Relaxed structures: amorphous Sb35Ge7S50Se8

A learned potential made each cell by melting and quenching, and DFT then relaxed it at 0 K.

A cell of the glass, with its volume free (Ge7S49Sb34Se8), relaxed in r2SCAN+rVV10:
98
Lattice="14.0757 0 0 0 14.0757 0 0 0 14.0757" pbc="T T T"
S 0.854 8.907 0.422
S 4.551 3.58 0.497
Ge 2.244 13.969 0.67
Sb 10.214 12.037 0.799
S 0.062 13.484 0.909
Se 3.781 12.354 1.376
Sb 5.681 6.546 1.517
Sb 7.306 10.058 1.517
Ge 1.097 3.312 1.574
S 7.886 7.679 1.551
Sb 12.749 9.441 1.683
S 8.366 13.493 1.712
S 12.204 7.072 1.969
Sb 9.899 1.336 2.107
S 7.384 2.54 2.099
S 2.446 1.552 2.244
S 2.097 5.074 2.471
S 9.905 10.35 2.523
Se 13.063 2.883 2.612
S 9.65 4.899 2.775
Sb 13.962 0.441 3.182
S 11.598 13.507 3.17
Sb 7.218 4.699 3.311
Sb 3.394 9.361 3.272
Sb 10.338 7.113 3.586
S 5.017 7.498 3.777
Sb 3.748 13.054 3.967
S 6.324 0.322 4.199
Se 1.319 11.807 4.226
S 4.903 10.941 4.491
Sb 1.023 4.867 4.726
S 4.652 3.263 4.818
Sb 8.154 12.836 4.767
Sb 10.275 0.755 4.892
S 1.848 8.464 4.976
S 11.986 6.441 5.397
Sb 2.43 2.439 5.538
Sb 3.16 6.553 5.804
S 8.1 2.778 6.037
Sb 11.502 4.14 6.014
Sb 11.249 9.45 6.112
Sb 5.874 1.623 6.258
S 7.865 6.462 6.258
S 7.817 9.884 6.418
S 10.79 11.814 6.653
Sb 1.745 11.732 6.8
S 13.461 9.753 7.22
S 7.681 13.447 7.196
S 3.525 13.481 7.156
S 13.55 3.838 7.34
Se 4.415 8.946 7.457
S 14.031 13.324 7.495
Ge 8.418 8.132 7.658
Sb 7.95 4.492 7.837
S 2.851 2.993 7.923
Ge 12.573 11.691 7.962
S 1.807 6.594 8.133
S 10.355 4.544 8.174
S 10.538 8.399 8.217
Sb 6.867 11.345 8.225
S 10.846 0.535 8.744
Sb 13.492 5.921 8.771
Sb 2.689 0.809 9.042
Sb 5.264 7.023 9.043
Sb 2.325 8.896 9.152
S 7.458 8.019 9.652
S 8.722 11.506 9.878
Sb 8.761 13.999 9.985
S 4.96 0.994 10.051
S 12.09 11.514 10.102
Se 0.252 4.326 10.624
Sb 12.315 13.934 10.601
S 3.96 8.126 10.807
S 8.395 3.227 10.854
S 3.953 11.608 10.874
Se 0.071 7.961 11.002
Sb 10.878 3.501 11.135
S 10.717 5.974 11.139
Ge 4.531 13.605 11.706
Se 5.876 5.892 12.015
Sb 6.442 10.718 12.007
S 0.651 11.567 12.056
Se 10.261 14.066 12.191
Sb 3.676 4.335 12.395
Ge 7.702 4.485 12.63
Ge 13.864 9.635 12.649
S 2.838 0.649 12.708
S 6.428 13.126 12.748
Sb 0.229 5.755 12.834
Sb 2.818 10.706 12.997
S 2.591 6.302 13.295
S 0.917 3.213 13.483
Sb 9.945 5.85 13.474
S 11.778 9.702 13.487
S 8.598 10.56 13.525
S 10.947 3.612 13.618
Sb 6.544 2.391 13.857
S 5.377 9.53 13.891

A cell of the glass, with its volume free (Ge7S51Sb36Se8), relaxed in r2SCAN+rVV10:
102
Lattice="14.3797 0 0 0 14.3797 0 0 0 14.3797" pbc="T T T"
Sb 11.973 8.977 -0.001
S 4.399 5.905 0.051
Ge 4.92 8.123 0.214
Se 1.366 10.706 0.171
Se 1.705 3.685 0.655
Se 10.114 10.69 0.817
Sb 13.729 2.486 0.916
S 11.119 7.075 1.334
Sb 7.439 8.279 1.359
Sb 0.814 7.069 1.631
Sb 1.563 12.828 1.742
S 10.811 1.19 1.853
Sb 14.013 9.67 1.954
S 7.613 2.359 2.106
Ge 5.042 5.632 2.142
Sb 3.105 8.954 2.066
Sb 4.845 0.343 2.23
S 12.731 4.304 2.152
Sb 9.986 3.467 2.288
S 7.212 6.009 2.401
Se 4.016 12.281 2.51
Ge 2.462 3.156 2.803
S 4.669 3.541 2.798
Sb 8.833 0.135 2.971
S 14.069 1.23 3.011
Sb 11.952 11.734 2.984
S 2.688 0.976 3.263
S 6.001 9.586 3.31
S 3.776 6.883 3.543
S 11.326 9.407 3.556
S 5.951 0.255 4.432
Sb 13.525 3.099 4.49
Se 1.422 4.386 4.527
S 10.201 12.7 4.508
Sb 6.97 2.529 4.636
Sb 5.872 7.825 4.934
S 13.563 12.16 5.003
S 9.135 1.419 5.091
Sb 12.202 14.157 5.32
S 14.285 8.095 5.4
S 2.501 10.718 5.394
S 11.104 6.682 5.61
Sb 12.047 8.973 5.854
S 8.307 9.005 6.049
Sb 2.408 13.133 6.104
S 0.076 1.33 6.295
S 8.082 5.211 6.289
Ge 9.229 7.051 6.73
S 4.379 5.174 6.843
Sb 3.782 2.794 6.853
Sb 0.941 9.658 7.028
Sb 10.854 3.457 7.084
Sb 4.574 9.392 7.073
S 6.152 2.325 7.528
S 2.636 7.99 7.592
Se 4.57 13.425 7.579
S 11.611 14.028 7.731
Sb 12.964 1.712 8.205
Sb 6.419 4.768 8.186
S 1.218 12.809 8.258
Sb 7.855 9.419 8.521
S 9.268 2.324 8.576
S 5.953 7.908 8.668
S 11.412 10.821 8.8
S 11.432 5.007 8.944
S 9.493 7.6 8.893
Se 2.244 2.567 8.95
Ge 3.176 12.797 9.388
Sb 12.64 12.647 9.861
Sb 0.244 6.034 10.015
S 14.119 8.493 10.121
S 3.545 10.684 10.08
Sb 10.243 3.488 10.523
S 6.762 13.572 10.458
Sb 11.719 9.11 10.594
Se 2.742 6.102 10.83
S 10.94 14.159 10.827
S 5.42 3.306 10.908
S 8.446 5.089 10.925
S 3.169 14.062 11.196
Sb 2.997 3.536 11.259
S 0.025 1.174 11.584
S 8.726 10.613 11.697
Ge 6.879 11.864 11.944
S 11.508 6.196 12.122
S 12.377 11.054 12.087
Sb 6.192 0.551 12.43
S 8.267 1.822 12.421
S 4.801 8.622 12.423
Sb 4.334 11.031 12.381
Sb 0.937 13.409 12.43
Sb 12.206 0.984 12.673
Sb 7.175 4.043 12.725
Sb 13.725 5.341 12.758
Sb 10.232 12.2 13.016
S 8.267 7.169 13.406
S 0.381 7.396 13.589
Ge 10.128 6.173 13.948
S 7.219 13.069 13.851
S 12.89 13.496 14.039
S 9.915 3.954 14.233
S 2.098 0.052 14.334

A cell of the glass, with its volume free (Ge7S49Sb34Se8), relaxed in r2SCAN+rVV10:
98
Lattice="14.0783 0 0 0 14.0783 0 0 0 14.0783" pbc="T T T"
S 7.333 13.405 0.049
S 11.855 4.494 0.218
S 3.552 6.588 0.274
Sb 12.247 2.095 0.441
S 3.341 3.249 0.95
Ge 4.82 4.963 1.041
Sb 1.587 5.092 1.034
Sb 2.29 10.295 1.133
Sb 9.597 13.609 1.101
S 6.918 7.698 1.278
S 13.943 7.685 1.642
Sb 11.778 9.012 1.823
Se 0.135 11.647 1.873
S 3.806 12.07 1.895
S 10.396 6.941 2.008
Sb 6.958 11.172 2.513
S 0.581 2.812 2.721
Sb 2.246 13.863 2.763
Ge 8.594 7.923 2.93
S 5.298 5.116 3.212
S 9.12 10.085 3.17
Se 8.834 0.474 3.347
Sb 12.271 2.571 3.303
Sb 6.729 3.016 3.298
S 4.474 0.775 3.482
S 12.606 0.167 3.569
S 5.599 9.428 3.593
Se 8.864 4.432 3.885
Sb 1.962 4.642 3.916
Ge 0.006 7.844 3.859
S 12.194 8.943 4.305
S 1.689 9.23 4.418
Sb 0.154 11.242 4.534
S 0.039 5.88 4.891
Sb 10.797 13.172 4.92
Sb 7.674 6.485 5.008
S 1.96 12.884 4.961
S 6.735 12.481 5.195
Sb 4.822 10.9 5.464
Ge 4.373 1.387 5.595
S 6.191 2.712 5.709
S 3.724 6.48 5.809
S 2.397 2.198 6.254
Sb 10.938 4.938 6.465
Se 9.686 7.269 6.49
Sb 9.285 0.895 6.598
S 9.562 10.911 6.795
S 12.727 13.013 6.908
S 12.758 2.547 7.165
S 4.624 13.943 7.231
S 5.893 9.677 7.275
Sb 7.793 12.554 7.399
Sb 4.167 4.719 7.462
Sb 2.135 7.588 7.48
Se 12.98 9.58 7.572
S 2.465 11.052 7.916
S 9.278 3.914 7.956
Sb 2.446 0.508 8.215
S 12.465 5.922 8.226
Sb 11.261 11.34 8.535
Sb 12.569 0.619 8.655
Se 5.937 6.329 8.778
S 10.125 0.358 8.868
S 2.409 5.605 8.924
Sb 4.031 9.267 8.882
Ge 0.664 10.325 9.014
Sb 13.636 3.967 9.163
Sb 8.684 5.81 9.359
S 3.101 2.43 9.611
S 10.146 9.256 9.997
S 1.281 8.569 10.156
S 14.018 12.079 10.204
Sb 5.719 0.832 10.348
S 4.099 13.006 10.335
Sb 12.663 7.816 10.541
S 11.909 3.027 10.822
S 7.831 3.978 10.86
S 7.569 11.526 11.021
Sb 5.739 5.189 11.232
Se 0.107 5.799 11.59
S 10.665 6.413 11.577
Ge 9.514 10.576 11.618
S 6.888 7.288 11.846
Sb 8.087 13.822 11.803
Sb 2.774 2.595 12.112
Ge 12.106 4.81 12.121
S 10.877 12.291 12.074
S 5.087 1.772 12.517
Sb 13.286 11.628 12.536
S 1.696 0.481 12.738
S 2.26 11.004 12.797
Sb 3.676 13.066 12.8
Se 12.999 9.113 12.856
Sb 8.275 6.321 13.646
S 9.155 9.448 13.552
S 6.646 4.362 13.99
Sb 6.755 9.827 13.998
S 9.865 1.684 14.055

A cell of the glass, with its volume free (Ge7S51Sb36Se8), relaxed in r2SCAN+rVV10:
102
Lattice="14.3352 0 0 0 14.3352 0 0 0 14.3352" pbc="T T T"
S 8.832 2.105 0.262
Se 12.247 0.58 0.544
Sb 14.284 11.266 0.498
Se 11.399 5.008 0.678
Sb 8.814 4.495 0.95
Sb 8.969 8.37 0.886
Sb 3.314 13.149 1.302
Sb 1.246 7.279 1.424
Sb 10.974 12.769 1.44
S 3.28 1.286 1.484
Sb 6.85 1.75 1.688
S 1.445 4.505 1.744
Sb 7.186 13.195 1.742
Ge 3.658 4.912 1.791
S 3.728 7.134 1.895
S 1.467 9.968 2.091
Se 12.184 8.996 2.232
S 8.841 10.384 2.219
Sb 11.012 1.842 2.49
Sb 0.275 0.573 2.651
S 7.817 7.064 2.741
S 5.424 9.859 3.072
S 9.992 14.03 3.282
S 4.815 4.051 3.465
Ge 10.658 10.449 3.644
S 13.855 12.717 3.563
S 0.551 7.118 3.777
S 5.337 13.465 3.762
S 7.942 2.415 3.869
Sb 14.093 9.456 3.872
S 13.037 1.905 3.956
S 11.091 5.322 4.036
Ge 9.326 6.602 4.327
S 2.058 0.625 4.42
Sb 3.653 8.911 4.492
Ge 5.791 11.495 4.592
Sb 6.09 1.818 5.406
Ge 4.203 4.972 5.432
S 9.977 8.568 5.355
S 7.825 11.437 5.519
Sb 1.169 12.982 5.524
S 4.903 7.101 5.703
S 2.041 4.678 5.761
S 7.93 5.741 5.824
Sb 7.491 8.96 5.801
Sb 10.712 3.606 5.984
S 4.385 10.673 6.155
Se 11.975 11.401 6.269
Se 13.302 3.855 6.532
Sb 11.313 13.863 6.608
S 5.493 3.849 6.829
Se 8.01 1.204 7.033
Sb 13.196 6.731 7.091
Sb 13.988 0.373 7.311
Sb 1.746 6.493 7.414
S 3.426 14.161 7.392
Sb 9.689 5.766 7.661
S 13.695 9.068 8
S 7.416 8.73 8.29
Sb 10.377 11.699 8.298
S 11.077 2.23 8.516
Sb 4.98 8.548 8.861
S 6.511 12.881 8.947
Sb 4.126 12.423 9.037
Sb 13.187 3.514 9.143
Sb 6.541 1.001 9.156
Sb 2.183 0.935 9.29
S 1.729 4.915 9.3
S 12.403 5.857 9.305
S 8.383 4.556 9.407
S 10.427 8.62 9.38
S 0.38 13.636 9.425
S 5.046 6.313 9.846
S 12.219 11.668 9.994
Ge 9.638 2.86 10.108
Sb 12.674 9.175 10.199
S 1.974 8.34 10.325
S 8.485 1.058 10.729
S 3.619 13.987 10.859
S 5.492 9.827 10.984
S 8.688 11.636 11.039
Sb 2.845 6.177 11.103
Sb 8.917 9.164 11.249
S 11.124 3.241 11.756
Sb 2.319 10.277 11.906
Se 2.176 2.64 12.341
Sb 10.714 12.007 12.342
Sb 10.931 5.607 12.54
Se 14.094 5.584 12.619
Sb 5.47 8.146 12.805
S 10.77 9.584 12.904
S 0.137 9.694 12.979
S 5.695 1.138 13.115
S 8.434 5.574 13.108
Sb 5.468 13.048 13.704
S 3.461 9.234 13.798
S 1.585 12.812 13.832
Ge 3.912 2.196 13.893
Sb 0.232 3.537 13.921
S 6.969 9.471 14.213
S 9.126 13.082 14.173
S 4.745 4.296 14.293

A cell of the glass, with its volume free (Ge7S49Sb34Se8), relaxed in r2SCAN+rVV10:
98
Lattice="14.0592 0 0 0 14.0592 0 0 0 14.0592" pbc="T T T"
S 3.494 0.356 0.133
Se 3.633 4.459 0.064
Sb 12.306 12.402 0.139
S 12.166 8.439 0.507
Sb 2.179 11.115 0.536
S 2.599 8.638 0.639
Sb 7.573 3.409 0.695
S 0.324 13.577 1.102
Sb 10.928 6.369 1.157
S 8.442 0.668 1.597
Ge 10.746 0.384 1.669
Sb 4.748 4.616 2.407
S 9.455 7.981 2.436
Sb 1.083 8.137 2.451
S 0.124 10.495 2.534
S 3.565 11.867 2.531
S 11.724 2.376 2.579
S 12.465 5.793 3.013
S 2.325 5.223 3.065
Sb 4.621 1.809 3.248
Sb 0.184 1.865 3.248
Sb 8.884 11.359 3.195
S 8.888 4.541 3.278
Sb 4.666 9.844 3.281
S 10.724 12.961 3.446
Ge 8.874 6.621 4.089
S 6.958 12.708 4.072
Sb 12.108 7.877 4.409
S 2.629 8.845 4.41
Sb 10.992 3.818 4.572
Sb 1.339 11.193 4.614
Se 13.656 13.839 4.743
S 2.663 2.041 4.757
S 6.872 7.26 4.818
Sb 6.554 2.62 5.241
S 13.781 3.404 5.172
S 9.724 10.27 5.228
Sb 2.063 4.424 5.339
Sb 5.782 11.249 5.662
S 4.032 13.004 5.719
Se 9.917 1.61 5.757
S 10.326 6.787 5.771
S 13.301 10.425 5.881
Se 13.938 6.849 6.001
S 4.984 4.384 6.074
Sb 10.827 12.211 6.367
Ge 6.456 5.977 6.624
Sb 0.378 0.951 6.967
S 8.581 12.898 7.312
S 8.25 5.007 7.528
Sb 6.174 1.062 7.65
S 5.081 7.335 7.741
Sb 13.898 8.861 7.703
S 2.203 9.343 7.677
Ge 10.769 2.145 7.864
S 1.11 12.806 7.874
Ge 3.308 13.207 7.85
S 11.434 4.283 8.027
S 8.051 9.309 8.117
S 12.367 0.641 8.388
Se 3.707 1.416 8.485
Se 11.147 10.933 8.681
Sb 13.804 4.029 8.771
Ge 8.825 11.321 8.833
Sb 2.641 6.198 8.991
S 4.277 11.669 9.144
Sb 7.319 3.331 9.218
S 9.239 1.731 9.466
Sb 6.034 8.771 9.544
S 0.12 6.27 9.688
Sb 9.621 7.709 9.97
Sb 2.389 10.266 10.025
S 7.67 12.07 10.591
S 7.358 7.139 10.805
S 13.283 3.08 10.935
Se 3.297 7.719 10.879
Sb 13.497 12.618 10.888
S 10.119 9.623 11.423
S 1.485 14.015 11.427
Sb 10.071 3.981 11.507
S 10.556 6.419 12.043
Sb 1.049 4.191 12.171
Sb 4.527 13.393 12.177
S 11.984 13.942 12.32
Sb 5.557 4.781 12.413
Sb 12.859 7.585 12.353
Sb 7.985 10.413 12.438
Se 3.963 10.87 12.526
S 13.691 10.898 12.625
S 6.519 2.472 12.662
Sb 8.424 14 13.279
Ge 1.38 0.658 13.542
S 13.842 5.751 13.631
S 9.927 3.187 13.74
S 6.378 12.718 13.72
S 7.216 5.737 13.908
S 9.46 11.78 13.875
S 0.467 2.617 13.989

A cell of the glass, with its volume free (Ge7S51Sb36Se8), relaxed in r2SCAN+rVV10:
102
Lattice="14.2835 0 0 0 14.2835 0 0 0 14.2835" pbc="T T T"
S 6.029 12.687 0.131
Sb 3.998 14.118 0.061
Sb 12.42 14.244 0.089
S 8.376 10.288 0.274
S 1.326 1.511 0.612
Sb 4.706 10.033 0.702
S 13.52 12.097 0.745
S 11.202 8.247 0.767
S 2.763 11.615 1.028
S 12.109 3.609 1.155
Se 1.562 4.978 1.236
Sb 7.357 0.114 1.445
Sb 10.35 10.827 1.663
S 8.872 2.743 1.83
Ge 1.717 2.914 2.308
S 5.744 6.489 2.384
S 11.606 0.183 2.473
Ge 10.979 2.3 2.566
Sb 3.905 8.069 2.699
S 8.431 12.355 2.824
Ge 10.944 7.56 2.88
Sb 4.097 0.132 2.985
Sb 7.574 8.081 3.058
S 5.314 10.109 3.104
S 9.242 6.142 3.185
Se 1.561 13.702 3.235
S 3.726 2.546 3.263
S 12.93 6.642 3.34
Sb 0.673 9.714 3.619
S 0.044 2.704 3.748
Se 10.223 9.503 4.049
S 13.301 11.458 4.014
S 10.985 2.839 4.729
S 7.609 0.982 4.79
Sb 2.842 11.365 4.766
Sb 9.341 13.502 4.865
Sb 8.561 3.251 5.007
S 2.49 5.257 5.032
Sb 1.111 1.018 5.293
Sb 13.053 6.914 5.783
S 0.569 8.627 5.825
S 6.303 5.831 5.877
Se 13.033 0.202 6.005
Sb 7.526 7.943 6.016
Ge 13.67 12.209 6.07
Sb 3.564 8.767 6.161
Sb 0.487 4.454 6.284
S 8.033 12.097 6.381
S 1.554 12.206 6.663
Sb 3.984 5.837 6.897
Se 5.081 3.202 6.953
S 5.839 9.466 6.957
Se 4.605 0 7.353
S 8.997 2.978 7.455
S 12.383 11.143 7.496
Sb 7.727 13.788 8.21
Sb 10.539 6.389 8.325
S 2.565 8.948 8.419
S 12.525 3.115 8.462
Sb 7.014 3.99 8.542
S 1.451 5.01 8.485
S 1.276 1.301 8.639
S 9.255 9.88 8.789
Sb 4.243 12.353 9.035
Se 12.705 7.511 9.104
Sb 4.274 1.857 9.214
Sb 12.695 12.727 9.383
S 9.763 13.374 9.656
Sb 0.263 3.268 9.841
Sb 4.578 9.014 9.785
S 6.548 12.317 9.806
Sb 10.747 4.022 9.941
Sb 8.519 7.807 9.851
S 0.801 12.088 9.903
S 6.608 2.084 10.075
S 4.594 6.577 10.248
Ge 1.373 14.153 10.397
Sb 9.605 11.195 10.856
S 3.596 13.907 10.915
S 12.068 11 10.989
S 1.023 6.537 11.413
Sb 12.885 7.214 11.668
S 12.137 4.815 11.834
S 9.989 8.059 11.833
S 3.124 9.75 11.752
Se 14.243 0.765 11.977
S 3.162 3.32 12.225
Ge 5.403 6.773 12.323
S 6.572 8.625 12.522
S 10.096 2.005 12.721
Ge 2.078 8.014 12.653
S 6.51 4.909 12.8
Sb 8.626 0.051 13.103
Sb 0.968 3.438 13.366
Sb 1.019 11.409 13.484
S 10.524 12.827 13.622
S 3.648 6.772 13.732
S 5.815 1.656 13.854
Sb 8.659 7.921 13.965
S 0.623 9 14.045
Sb 4.667 3.841 14.125
Sb 9.983 3.96 14.216
